Relaxed structures: R-3m BaNiF6(11-20) on P63/mmc WSe2(0001)

3 cells of BaNiF6(11-20) on 9 of WSe2(0001), with [2-201] along [5-4-10]; the film is strained by +1.1% and −3.3% in the plane and +0.9% along its normal. The learned potential PET-MAD placed the film on the substrate, for up to three pairs of terminations. DFT then relaxed up to 6 Å on each side of the interface, with the rest of the substrate held and the rest of the film rigid, and the same atoms of each slab alone.

The interface (15 Ba, 90 F, 15 Ni, 72 Se and 36 W atoms), relaxed in r2SCAN+rVV10:
228
Lattice="-1.6497 8.5719 0 -9.8979 0 0 0 0 56" pbc="T T F"
Se -8.242 0.946 6.555
Se -4.942 0.946 6.555
Se -1.643 0.946 6.555
Se -9.892 3.803 6.555
Se -6.592 3.803 6.555
Se -3.293 3.803 6.555
Se -8.242 6.66 6.555
Se -4.942 6.66 6.555
Se -1.643 6.66 6.555
W -9.894 1.898 8.219
W -6.595 1.898 8.219
W -3.296 1.898 8.219
W -8.245 4.755 8.219
W -4.945 4.755 8.219
W -1.646 4.755 8.219
W -9.894 7.613 8.219
W -6.595 7.613 8.219
W -3.296 7.613 8.219
Se -8.245 0.945 9.879
Se -4.945 0.945 9.879
Se -1.646 0.945 9.879
Se -9.894 3.802 9.879
Se -6.595 3.802 9.879
Se -3.296 3.802 9.879
Se -8.245 6.66 9.879
Se -4.945 6.66 9.879
Se -1.646 6.66 9.879
Se -9.898 1.905 13.195
Se -6.599 1.905 13.195
Se -3.299 1.905 13.195
Se -8.248 4.762 13.195
Se -4.949 4.762 13.195
Se -1.65 4.762 13.195
Se -9.898 7.619 13.195
Se -6.599 7.619 13.195
Se -3.299 7.619 13.195
W -8.248 0.952 14.861
W -4.949 0.952 14.861
W -1.65 0.952 14.861
W -9.898 3.81 14.861
W -6.599 3.81 14.861
W -3.299 3.81 14.861
W -8.248 6.667 14.861
W -4.949 6.667 14.861
W -1.65 6.667 14.861
Se -9.898 1.905 16.528
Se -6.599 1.905 16.528
Se -3.299 1.905 16.528
Se -8.248 4.762 16.528
Se -4.949 4.762 16.528
Se -1.65 4.762 16.528
Se -9.898 7.619 16.528
Se -6.599 7.619 16.528
Se -3.299 7.619 16.528
Se -8.248 0.952 19.737
Se -4.949 0.952 19.737
Se -1.65 0.952 19.737
Se -9.898 3.81 19.737
Se -6.599 3.81 19.737
Se -3.299 3.81 19.737
Se -8.248 6.667 19.737
Se -4.949 6.667 19.737
Se -1.65 6.667 19.737
W -9.898 1.905 21.403
W -6.599 1.905 21.403
W -3.299 1.905 21.403
W -8.248 4.762 21.403
W -4.949 4.762 21.403
W -1.65 4.762 21.403
W -9.898 7.619 21.403
W -6.599 7.619 21.403
W -3.299 7.619 21.403
Se -8.248 0.952 23.069
Se -4.949 0.952 23.069
Se -1.65 0.952 23.069
Se -9.898 3.81 23.069
Se -6.599 3.81 23.069
Se -3.299 3.81 23.069
Se -8.248 6.667 23.069
Se -4.949 6.667 23.069
Se -1.65 6.667 23.069
Se -8.233 2.843 26.3
Se -4.942 2.849 26.294
Se -1.638 2.85 26.304
Se -9.885 5.699 26.302
Se -6.591 5.705 26.307
Se -3.284 5.704 26.302
Se -11.538 8.556 26.31
Se -8.231 8.556 26.3
Se -4.929 8.557 26.299
W -9.882 1.896 27.959
W -6.583 1.888 27.96
W -3.297 1.894 27.951
W -8.241 4.744 27.965
W -4.936 4.752 27.956
W -1.636 4.755 27.967
W -9.879 7.603 27.957
W -6.578 7.613 27.963
W -3.29 7.599 27.973
Se -3.284 0.004 29.625
Se -8.23 2.835 29.621
Se -1.646 2.84 29.621
Se -4.94 2.853 29.624
Se -9.883 5.707 29.634
Se -6.588 5.702 29.629
Se -3.291 5.691 29.634
Se -11.528 8.561 29.627
Se -8.23 8.553 29.625
F -4.574 1.184 32.109
F -7.105 1.573 32.085
F -8.428 4.145 32.144
F -1.069 4.399 32.117
F -4.861 7.137 32.062
F -2.318 6.922 32.162
F -1.706 0.308 33.212
F -5.512 3.176 33.244
Ni -5.846 1.415 33.326
F -9.412 6.062 33.297
Ni -3.629 7.109 33.341
F -7.821 8.224 33.346
F -9.986 2.521 33.361
Ni -9.707 4.297 33.361
F -3.907 5.344 33.416
Ba -8.87 0.003 33.576
Ba -2.809 2.814 33.572
Ba -6.662 5.688 33.575
F -4.627 1.234 34.62
F -7.092 1.677 34.581
F -8.486 4.128 34.65
F -1.066 4.507 34.61
F -4.906 7.37 34.562
F -2.433 7.013 34.663
F -2.12 1.546 35.811
F -5.972 4.407 35.812
F -9.824 7.277 35.817
F -9.513 1.184 35.858
F -3.464 4.025 35.86
F -7.316 6.901 35.852
F -6.631 0.295 37.039
F -10.482 3.149 37.035
F -4.433 6.004 37.031
Ni -0.885 1.402 37.093
F -5.04 2.51 37.129
Ba -7.76 2.838 37.099
Ni -4.734 4.256 37.092
F -8.89 5.375 37.125
Ba -1.712 5.694 37.096
Ni -8.584 7.12 37.092
F -2.838 8.229 37.134
Ba -5.56 8.548 37.095
F -2.144 1.621 38.323
F -5.993 4.478 38.323
F -9.842 7.335 38.323
F -9.545 1.248 38.35
F -3.496 4.105 38.35
F -7.345 6.962 38.35
F -4.578 1.201 39.506
F -7.075 1.58 39.483
F -8.427 4.058 39.506
F -1.027 4.437 39.483
F -2.378 6.915 39.506
F -4.876 7.295 39.483
F -1.688 0.304 40.718
Ni -5.835 1.411 40.744
Ba -2.808 2.838 40.742
F -5.537 3.161 40.718
Ni -9.684 4.268 40.744
Ba -6.657 5.696 40.742
F -9.386 6.018 40.718
Ni -3.635 7.126 40.744
Ba -10.506 8.553 40.742
F -9.981 2.518 40.773
F -3.932 5.376 40.773
F -7.781 8.233 40.773
F -4.596 1.248 42.008
F -7.093 1.621 41.981
F -8.445 4.105 42.008
F -1.044 4.478 41.981
F -2.396 6.962 42.008
F -4.893 7.335 41.981
F -2.126 1.58 43.141
F -5.976 4.437 43.141
F -9.825 7.295 43.141
F -9.527 1.201 43.164
F -3.478 4.058 43.164
F -7.327 6.915 43.164
F -6.622 0.317 44.345
F -10.471 3.175 44.345
F -4.422 6.032 44.345
Ni -0.887 1.431 44.398
Ba -7.755 2.848 44.432
Ni -4.736 4.288 44.398
Ba -1.706 5.705 44.432
Ni -8.585 7.145 44.398
Ba -5.555 8.562 44.432
F -5.042 2.541 44.476
F -8.891 5.398 44.476
F -2.842 8.255 44.476
F -2.15 1.675 45.623
F -5.999 4.532 45.623
F -9.848 7.389 45.623
F -9.562 1.284 45.677
F -3.514 4.141 45.677
F -7.363 6.999 45.677
F -7.038 1.53 46.834
F -0.989 4.387 46.834
F -4.839 7.244 46.834
F -4.554 1.146 46.919
F -8.403 4.003 46.919
F -2.354 6.86 46.919
Ba -2.806 2.844 48.015
Ba -6.655 5.701 48.015
Ba -10.504 8.558 48.015
F -1.688 0.307 48.081
F -5.538 3.164 48.081
F -9.387 6.021 48.081
Ni -5.828 1.408 48.157
Ni -9.677 4.266 48.157
Ni -3.629 7.123 48.157
F -9.976 2.51 48.267
F -3.927 5.367 48.267
F -7.777 8.224 48.267
F -7.115 1.631 49.337
F -1.066 4.489 49.337
F -4.915 7.346 49.337
F -4.6 1.331 49.419
F -8.449 4.189 49.419
F -2.401 7.046 49.419

The strained slab of R-3m BaNiF6(11-20) alone (15 Ba, 90 F and 15 Ni atoms), relaxed in r2SCAN+rVV10:
120
Lattice="-1.6497 8.5719 0 -9.8979 0 0 0 0 30.72" pbc="T T F"
F -7.042 1.441 6.719
F -0.993 4.298 6.72
F -4.842 7.156 6.719
F -4.534 1.15 6.858
F -8.384 4.007 6.858
F -2.335 6.864 6.858
F -1.691 0.307 7.849
F -5.54 3.164 7.849
F -9.39 6.021 7.849
Ni -5.84 1.411 8.002
Ni -9.69 4.269 8.003
Ni -3.641 7.126 8.002
F -9.981 2.517 8.137
Ba -2.81 2.829 8.119
F -3.932 5.375 8.138
Ba -6.659 5.686 8.119
F -7.782 8.232 8.137
Ba -10.508 8.543 8.119
F -7.142 1.707 9.199
F -1.094 4.565 9.199
F -4.942 7.422 9.199
F -4.651 1.344 9.339
F -8.5 4.202 9.339
F -2.451 7.059 9.339
F -2.097 1.532 10.443
F -5.946 4.39 10.443
F -9.796 7.247 10.443
F -9.512 1.131 10.51
F -3.464 3.988 10.51
F -7.313 6.845 10.51
F -6.622 0.278 11.64
F -10.471 3.135 11.64
F -4.422 5.992 11.639
Ni -0.878 1.391 11.726
Ba -7.756 2.834 11.683
Ni -4.727 4.248 11.726
Ba -1.708 5.692 11.683
Ni -8.576 7.106 11.726
Ba -5.557 8.549 11.683
F -5.043 2.511 11.803
F -8.892 5.368 11.803
F -2.843 8.226 11.803
F -9.537 1.258 12.98
F -2.136 1.631 12.954
F -3.489 4.115 12.98
F -5.986 4.488 12.954
F -7.338 6.972 12.98
F -9.835 7.345 12.954
F -4.571 1.211 14.137
F -7.068 1.59 14.113
F -8.42 4.068 14.137
F -1.019 4.447 14.113
F -2.371 6.925 14.137
F -4.869 7.304 14.113
F -1.681 0.314 15.348
F -5.53 3.171 15.348
F -9.379 6.028 15.348
Ni -5.827 1.421 15.375
F -9.974 2.528 15.403
Ba -2.801 2.848 15.373
Ni -9.677 4.278 15.375
F -3.925 5.386 15.403
Ba -6.65 5.706 15.373
Ni -3.628 7.136 15.375
F -7.774 8.243 15.403
Ba -10.499 8.563 15.373
F -4.588 1.258 16.639
F -7.085 1.631 16.612
F -8.438 4.115 16.639
F -1.037 4.488 16.612
F -2.389 6.972 16.639
F -4.886 7.345 16.612
F -9.52 1.211 17.795
F -2.119 1.59 17.771
F -3.471 4.068 17.795
F -5.968 4.447 17.771
F -7.32 6.925 17.795
F -9.818 7.304 17.771
F -6.614 0.327 18.975
Ni -0.879 1.441 19.029
F -10.464 3.185 18.975
Ni -4.729 4.298 19.029
F -4.415 6.042 18.975
Ni -8.578 7.155 19.029
Ba -3.898 0 19.062
F -5.034 2.551 19.107
Ba -7.747 2.858 19.062
F -8.884 5.408 19.107
Ba -1.698 5.715 19.062
F -2.835 8.265 19.107
F -9.555 1.294 20.308
F -2.142 1.685 20.253
F -3.506 4.151 20.308
F -5.991 4.542 20.253
F -7.355 7.009 20.308
F -9.84 7.399 20.253
F -4.546 1.156 21.55
F -7.031 1.54 21.465
F -8.395 4.013 21.55
F -0.982 4.397 21.465
F -2.347 6.87 21.55
F -4.831 7.254 21.465
Ba -2.798 2.854 22.645
Ba -6.647 5.711 22.645
Ba -10.496 8.568 22.645
F -1.681 0.317 22.711
F -5.53 3.174 22.711
F -9.379 6.031 22.711
Ni -5.821 1.418 22.788
Ni -9.67 4.276 22.788
Ni -3.621 7.133 22.788
F -9.969 2.52 22.897
F -3.92 5.377 22.897
F -7.769 8.234 22.897
F -4.593 1.341 24.049
F -7.107 1.641 23.967
F -8.442 4.199 24.049
F -1.058 4.499 23.967
F -2.393 7.056 24.049
F -4.908 7.356 23.967
